Relaxed structures: P42/mmc PtS(110) on Fd-3m ZnGa2O4(111)

2 cells of PtS(110) on 2 of ZnGa2O4(111), with [001] along [1-10]; the film is strained by +3.7% and −3.9% in the plane and +0.7% along its normal. The learned potential PET-MAD placed the film on the substrate, for up to three pairs of terminations. DFT then relaxed up to 6 Å on each side of the interface, with the rest of the substrate held and the rest of the film rigid, and the same atoms of each slab alone.

The interface (32 Ga, 64 O, 36 Pt, 36 S and 16 Zn atoms), relaxed in r2SCAN+rVV10:
184
Lattice="-2.9424 5.0964 0 -8.8272 -5.0964 0 0 0 53.76" pbc="T T F"
Ga -5.886 3.393 6.808
Zn -5.973 -3.449 7.509
Zn -2.861 1.744 7.542
O -2.982 -0.127 7.653
O -7.248 2.604 7.67
O -4.54 2.577 7.661
O -7.443 -2.467 7.827
O -8.798 -0.116 7.829
O -10.18 -2.481 7.871
O -5.845 0.022 7.977
O -0.044 -0.025 7.961
Ga -8.789 -3.37 8.82
Ga -7.383 -0.867 8.801
Ga -10.254 -0.83 8.818
Ga -4.491 -0.826 9.005
Ga -5.906 1.618 9.005
Ga -4.317 4.302 9.033
O -2.935 -1.694 9.852
O -8.808 -1.688 9.958
O -7.503 -4.332 10.097
O -5.855 -1.556 10.134
O -7.217 0.804 10.135
O -4.504 0.796 10.112
O -1.366 0.766 10.136
O -2.961 3.531 10.137
Zn -5.932 -3.425 10.763
Zn -2.898 1.725 10.799
Ga -8.792 -5.076 11.34
Ga -5.921 -0.02 11.366
Zn -8.835 -1.703 11.887
Zn -2.934 -1.694 11.945
O -8.827 -3.553 12.616
O -10.433 -0.772 12.616
O -7.222 -0.772 12.616
O -4.548 -0.772 12.616
O -1.337 -0.772 12.616
O -5.885 1.544 12.616
O -5.885 -3.398 12.725
O -2.942 1.699 12.725
Ga -7.356 -4.247 13.762
Ga -5.885 -1.699 13.762
Ga -7.356 0.849 13.762
Ga -4.414 0.849 13.762
Ga -1.471 0.849 13.762
Ga -2.942 3.398 13.762
O -5.885 0 14.799
O 0 0 14.799
O -7.222 -2.626 14.908
O -4.548 -2.626 14.908
O -8.827 0.155 14.908
O -2.942 0.155 14.908
O -4.279 2.471 14.908
O -1.606 2.471 14.908
Zn -8.827 -1.699 15.564
Zn -2.942 -1.699 15.564
Ga -5.885 -3.398 16.164
Ga -2.942 1.699 16.164
Zn -5.885 0 16.765
Zn 0 0 16.765
O -7.222 -4.169 17.42
O -5.885 -1.854 17.42
O -7.49 0.927 17.42
O -4.279 0.927 17.42
O -1.605 0.927 17.42
O -2.942 3.243 17.42
O -8.827 -1.699 17.53
O -2.942 -1.699 17.53
Ga -7.356 -2.548 18.567
Ga -4.414 -2.548 18.567
Ga -8.827 0 18.567
Ga -2.942 0 18.567
Ga -4.414 2.548 18.567
Ga -1.471 2.548 18.567
O -5.885 -3.398 19.603
O -2.942 1.699 19.603
O -8.827 -3.243 19.713
O -10.164 -0.927 19.713
O -7.49 -0.927 19.713
O -4.279 -0.927 19.713
O -1.605 -0.927 19.713
O -5.885 1.854 19.713
Zn -5.888 0.001 20.362
Zn -0.002 0 20.405
Ga -8.838 -1.698 20.957
Ga -5.857 3.399 20.961
Zn -5.892 -3.395 21.539
Zn -2.949 1.7 21.54
O -10.194 -2.476 22.225
O -7.5 -2.486 22.185
O -8.838 -0.136 22.213
O -2.914 -0.136 22.204
O -7.221 2.604 22.189
O -4.513 2.64 22.232
O -5.911 0.011 22.351
O -2.952 5.087 22.417
Ga -7.397 -0.875 23.343
Ga -4.378 -0.858 23.293
Ga -8.842 -3.361 23.38
Ga -10.284 -0.873 23.4
Ga -5.863 1.731 23.361
Ga -1.482 -0.847 23.463
O -8.831 -1.692 24.335
O -2.963 -1.693 24.319
O -5.893 -1.586 24.429
O -7.413 -4.269 24.492
O -4.544 0.755 24.469
O -7.157 0.718 24.645
O -1.29 0.798 24.633
O -2.918 3.601 24.688
Zn -8.699 1.732 25.128
Zn -2.959 1.71 25.12
Ga -5.79 -0.124 25.683
Pt -8.609 -4.906 26.046
S -8.024 -2.868 27.016
S -5.234 2.484 27.014
Pt -4.374 -1.639 27.097
S -9.524 -0.243 27.067
S -3.201 0.33 27.143
Pt -1.482 -0.72 28.165
Pt -6.173 -3.424 28.287
Pt -5.312 0.591 28.302
Pt -9.671 -2.09 28.38
S -5.671 -1.445 29.545
S -7.208 1.067 29.536
S -1.19 1.093 29.574
S -2.722 3.595 29.562
Pt -8.232 -4.689 30.807
Pt -3.865 -2.14 30.796
Pt -7.52 -0.858 30.766
Pt -3.096 1.67 30.767
S -7.87 -2.774 32.019
S -9.339 -0.226 32.016
S -3.456 -0.226 32.019
S -4.925 2.323 32.016
Pt -6.028 -3.411 33.254
Pt -9.711 -2.138 33.255
Pt -1.614 -0.862 33.254
Pt -5.298 0.411 33.255
S -5.663 -1.5 34.494
S -7.132 1.048 34.491
S -1.25 1.048 34.494
S -2.718 3.597 34.491
Pt -8.235 -4.685 35.728
Pt -3.821 -2.137 35.728
Pt -7.504 -0.864 35.729
Pt -3.091 1.685 35.729
S -7.87 -2.774 36.969
S -9.339 -0.226 36.966
S -3.456 -0.226 36.969
S -4.925 2.323 36.966
Pt -6.028 -3.411 38.203
Pt -9.711 -2.138 38.204
Pt -1.614 -0.862 38.203
Pt -5.298 0.411 38.204
S -5.663 -1.5 39.443
S -7.132 1.048 39.441
S -1.25 1.048 39.443
S -2.718 3.597 39.441
Pt -8.235 -4.685 40.678
Pt -3.821 -2.137 40.678
Pt -7.504 -0.864 40.679
Pt -3.091 1.685 40.679
S -7.87 -2.774 41.918
S -9.339 -0.226 41.915
S -3.456 -0.226 41.918
S -4.925 2.323 41.915
Pt -6.03 -3.402 43.143
Pt -1.616 -0.854 43.143
Pt -9.705 -2.13 43.153
Pt -5.291 0.419 43.153
S -5.703 -1.499 44.387
S -1.29 1.049 44.387
S -7.107 1.125 44.362
S -2.694 3.673 44.362
Pt -8.22 -4.552 45.636
Pt -3.806 -2.003 45.636
Pt -7.568 -0.807 45.613
Pt -3.154 1.741 45.613
S -8.12 -2.667 46.94
S -3.706 -0.118 46.94
S -9.273 0.08 46.939
S -4.859 2.629 46.939
Pt -10.216 -1.926 46.984
Pt -5.802 0.623 46.984

The strained slab of P42/mmc PtS(110) alone (36 Pt and 36 S atoms), relaxed in r2SCAN+rVV10:
72
Lattice="-2.9424 5.0964 0 -8.8272 -5.0964 0 0 0 33.6" pbc="T T F"
S -7.911 -3.034 6.788
S -9.037 -0.263 6.813
S -3.341 0.067 6.812
S -5.181 2.426 6.788
Pt -4.314 -1.918 6.866
Pt -11.242 -0.112 6.866
Pt -6.02 -3.469 8.141
Pt -9.529 -2.133 8.123
Pt -1.666 -0.815 8.14
Pt -5.208 0.574 8.124
S -5.639 -1.455 9.374
S -7.102 1.06 9.393
S -1.229 1.08 9.393
S -2.674 3.603 9.373
Pt -8.219 -4.67 10.617
Pt -3.808 -2.119 10.618
Pt -7.476 -0.843 10.605
Pt -3.063 1.706 10.605
S -7.851 -2.756 11.847
S -9.319 -0.208 11.844
S -3.437 -0.208 11.847
S -4.906 2.34 11.844
Pt -6.009 -3.393 13.081
Pt -9.692 -2.12 13.082
Pt -1.595 -0.845 13.081
Pt -5.279 0.428 13.082
S -5.644 -1.482 14.321
S -7.113 1.066 14.319
S -1.23 1.066 14.321
S -2.699 3.614 14.319
Pt -8.216 -4.667 15.556
Pt -3.802 -2.119 15.556
Pt -7.485 -0.846 15.557
Pt -3.072 1.702 15.557
S -7.851 -2.756 16.796
S -9.319 -0.208 16.793
S -3.437 -0.208 16.796
S -4.906 2.34 16.793
Pt -6.009 -3.393 18.031
Pt -9.692 -2.12 18.031
Pt -1.595 -0.845 18.031
Pt -5.279 0.428 18.031
S -5.644 -1.482 19.271
S -7.113 1.066 19.268
S -1.23 1.066 19.271
S -2.699 3.614 19.268
Pt -8.216 -4.667 20.505
Pt -3.802 -2.119 20.505
Pt -7.485 -0.846 20.506
Pt -3.072 1.702 20.506
S -7.851 -2.756 21.746
S -9.319 -0.208 21.743
S -3.437 -0.208 21.746
S -4.906 2.34 21.743
Pt -6.01 -3.385 22.971
Pt -9.686 -2.112 22.98
Pt -1.597 -0.836 22.971
Pt -5.272 0.437 22.98
S -5.684 -1.481 24.215
S -7.088 1.143 24.189
S -1.271 1.067 24.215
S -2.675 3.691 24.189
Pt -7.549 -0.789 25.441
Pt -3.135 1.759 25.441
Pt -8.2 -4.534 25.464
Pt -3.787 -1.986 25.464
S -8.101 -2.649 26.768
Pt -10.197 -1.908 26.811
S -3.687 -0.101 26.768
S -9.254 0.098 26.767
Pt -5.783 0.641 26.811
S -4.84 2.646 26.767
